Relaxed structures: Pnma Ru2Si(001) on Im-3m W(110)

2 cells of Ru2Si(001) on 6 of W(110), with [100] along [1-1-1]; the film is strained by +4.0% and −3.4% in the plane and +0.3% along its normal. The learned potential PET-MAD placed the film on the substrate, for up to three pairs of terminations. DFT then relaxed up to 6 Å on each side of the interface, with the rest of the substrate held and the rest of the film rigid, and the same atoms of each slab alone.

The interface (32 Ru, 16 Si and 36 W atoms), relaxed in r2SCAN+rVV10:
84
Lattice="-5.4713 0 0 0 -7.7376 0 0 0 40.32" pbc="T T F"
W -4.559 -6.445 6.972
W -1.823 -6.445 6.972
W -5.47 -3.866 6.972
W -2.735 -3.866 6.972
W -3.647 -1.287 6.972
W -0.911 -1.287 6.972
W -5.47 -7.736 9.123
W -2.734 -7.736 9.123
W -3.646 -5.157 9.123
W -0.911 -5.157 9.123
W -4.558 -2.578 9.123
W -1.823 -2.578 9.123
W -4.559 -6.448 11.351
W -1.824 -6.448 11.351
W -2.736 -3.869 11.351
W 0 -3.869 11.351
W -3.647 -1.29 11.351
W -0.912 -1.29 11.351
W -3.649 -5.152 13.579
W -0.916 -5.152 13.581
W -4.558 -2.584 13.595
W -1.819 -2.58 13.586
W -5.47 -0.005 13.582
W -2.737 -0.006 13.573
W -4.568 -6.458 15.772
W -1.816 -6.443 15.781
W -2.723 -3.867 15.845
W -5.467 -3.849 15.846
W -3.663 -1.312 15.813
W -0.927 -1.302 15.84
W -2.809 -0.004 17.936
W -0.033 -7.717 18.033
W -3.631 -5.169 17.957
W -0.844 -5.192 18.038
W -1.779 -2.57 18.151
W -4.534 -2.544 18.17
Ru -2.267 -4.5 19.996
Ru -1.888 -0.409 20.055
Si -4.697 -4.364 20.158
Si -4.32 -0.536 20.216
Ru -0.481 -2.466 20.694
Ru -0.381 -6.303 20.778
Ru -3.209 -2.433 21.351
Ru -3.188 -6.333 21.547
Si -2.011 -4.371 22.43
Ru -5.004 -4.367 22.548
Ru -5.052 -0.546 22.517
Si -2.063 -0.532 22.477
Ru -1.255 -6.312 23.526
Ru -1.297 -2.454 23.518
Si -4.343 -6.332 23.803
Si -4.288 -2.442 23.751
Ru -3.092 -4.387 24.602
Ru -3.101 -0.514 24.617
Ru -0.311 -4.379 25.175
Ru -0.311 -0.51 25.175
Si -1.583 -6.331 25.951
Si -1.583 -2.463 25.951
Ru -4.057 -6.316 26.272
Ru -4.057 -2.447 26.272
Ru -2.267 -4.403 27.192
Ru -2.267 -0.534 27.192
Si -4.74 -4.386 27.509
Si -4.74 -0.517 27.509
Ru -0.541 -6.338 28.286
Ru -0.541 -2.47 28.286
Ru -3.271 -6.334 28.859
Ru -3.271 -2.465 28.859
Si -2.006 -4.399 29.646
Si -2.006 -0.53 29.646
Ru -5.011 -4.401 29.992
Ru -5.011 -0.532 29.992
Ru -1.325 -6.335 30.872
Ru -1.325 -2.466 30.872
Si -4.265 -6.335 31.099
Si -4.265 -2.466 31.099
Ru -3.013 -4.399 32.009
Ru -3.013 -0.53 32.009
Ru -0.328 -4.401 32.567
Ru -0.328 -0.532 32.567
Si -2.003 -6.333 33.204
Si -2.003 -2.464 33.204
Ru -4.485 -6.338 33.393
Ru -4.485 -2.469 33.393

The strained slab of Pnma Ru2Si(001) alone (32 Ru and 16 Si atoms), relaxed in r2SCAN+rVV10:
48
Lattice="-5.4713 0 0 0 -7.7376 0 0 0 26.88" pbc="T T F"
Ru -1.833 -4.391 6.762
Ru -1.833 -0.522 6.762
Si -4.349 -4.39 6.96
Si -4.349 -0.521 6.96
Ru -0.458 -6.325 7.631
Ru -0.458 -2.456 7.631
Ru -3.309 -6.324 8.13
Ru -3.309 -2.456 8.13
Si -2.092 -4.389 9.064
Si -2.092 -0.521 9.064
Ru -5.018 -4.391 9.301
Ru -5.018 -0.522 9.301
Ru -1.313 -6.324 10.153
Ru -1.313 -2.455 10.153
Si -4.304 -6.326 10.512
Si -4.304 -2.457 10.512
Ru -3.069 -4.391 11.317
Ru -3.069 -0.523 11.317
Ru -0.322 -4.387 11.884
Ru -0.322 -0.518 11.884
Si -1.593 -6.339 12.659
Si -1.593 -2.47 12.659
Ru -4.067 -6.324 12.98
Ru -4.067 -2.455 12.98
Ru -2.278 -4.411 13.9
Ru -2.278 -0.542 13.9
Si -4.75 -4.394 14.218
Si -4.75 -0.525 14.218
Ru -0.551 -6.346 14.995
Ru -0.551 -2.478 14.995
Ru -3.281 -6.342 15.568
Ru -3.281 -2.473 15.568
Si -2.016 -4.407 16.355
Si -2.016 -0.538 16.355
Ru -5.021 -4.409 16.701
Ru -5.021 -0.54 16.701
Ru -1.335 -6.343 17.58
Ru -1.335 -2.474 17.58
Si -4.275 -6.343 17.808
Si -4.275 -2.474 17.808
Ru -3.023 -4.407 18.718
Ru -3.023 -0.538 18.718
Ru -0.338 -4.409 19.275
Ru -0.338 -0.54 19.275
Si -2.014 -6.341 19.912
Si -2.014 -2.472 19.912
Ru -4.495 -6.346 20.101
Ru -4.495 -2.477 20.101
